Crystal record: RaPdBr6 (R-3m)

RaPdBr6 was derived from RaPdCl6 (R-3m; itself a constructed crystal) by replacing Cl by Br.

r2SCAN: meta-GGA DFT (our DFT code), gave the structure
HSE06: hybrid DFT (our DFT code), at the r2SCAN geometry
PBEsol: plane-wave DFT (our DFT code), relaxed for itself
B3LYP+SOC: hybrid DFT (our DFT code), at the r2SCAN geometry

Computing times, on virtual CPUs of a shared AMD EPYC server
Method | k-points | One run
r2SCAN (our DFT code) | 7×7×7 | 80 s on 1 CPU
r2SCAN (VASP) | 7×7×7 | not given
PBEsol (our DFT code) | 7×7×7 | 66 s on 1 CPU
HLE17 (VASP) | 7×7×7 | not given
HSE06 (our DFT code) | 4×4×4 | 35 s on 4 CPUs
B3LYP+SOC (our DFT code) | 4×4×4 | 6 min on 12 CPUs
One run is the wall time to compute the 8-atom cell from scratch, at fixed geometry with those k-points, plus any analysis of its bands, orbitals and charges, which differs between methods.

The formation energy's elemental references include the Br2 molecule. B3LYP is a global hybrid with parameters that were fitted to molecules.

data_RaPdBr6
_symmetry_space_group_name_H-M 'R-3m'
_symmetry_Int_Tables_number 166
_cell_length_a 10.196
_cell_length_b 10.196
_cell_length_c 8.435
_cell_angle_alpha 90
_cell_angle_beta 90
_cell_angle_gamma 120
loop_
_atom_site_label
_atom_site_fract_x
_atom_site_fract_y
_atom_site_fract_z
Br1 0.4368 0.2184 0.0059
Pd1 0 0 0.5
Ra1 0 0 0

Pd has 6 Br at 2.50 Å.

Band gap (eV): r2SCAN gives 0.31, HSE06 gives 0.99, PBEsol gives 0.02, B3LYP+SOC gives 1.30
Formation energy (eV/atom): r2SCAN gives −1.238, PBEsol gives −1.113
Volume per atom (Å³): r2SCAN gives 31.64, PBEsol gives 29.77
Bulk modulus (GPa): PBEsol gives 22
Harmonic-mean hole mass (m_e): r2SCAN gives 1.30
Shear modulus (GPa): PBEsol gives 10
Debye temperature from elasticity (K): PBEsol gives 142
Highest TO phonon at Γ (cm⁻¹): PBEsol gives 236

In r2SCAN the gap is direct; the valence edge is mainly Br p; the conduction edge is mainly Br p and Pd d.

At 0 K, PBEsol finds it unstable, with imaginary vibration at the zone centre (down to 30i cm⁻¹).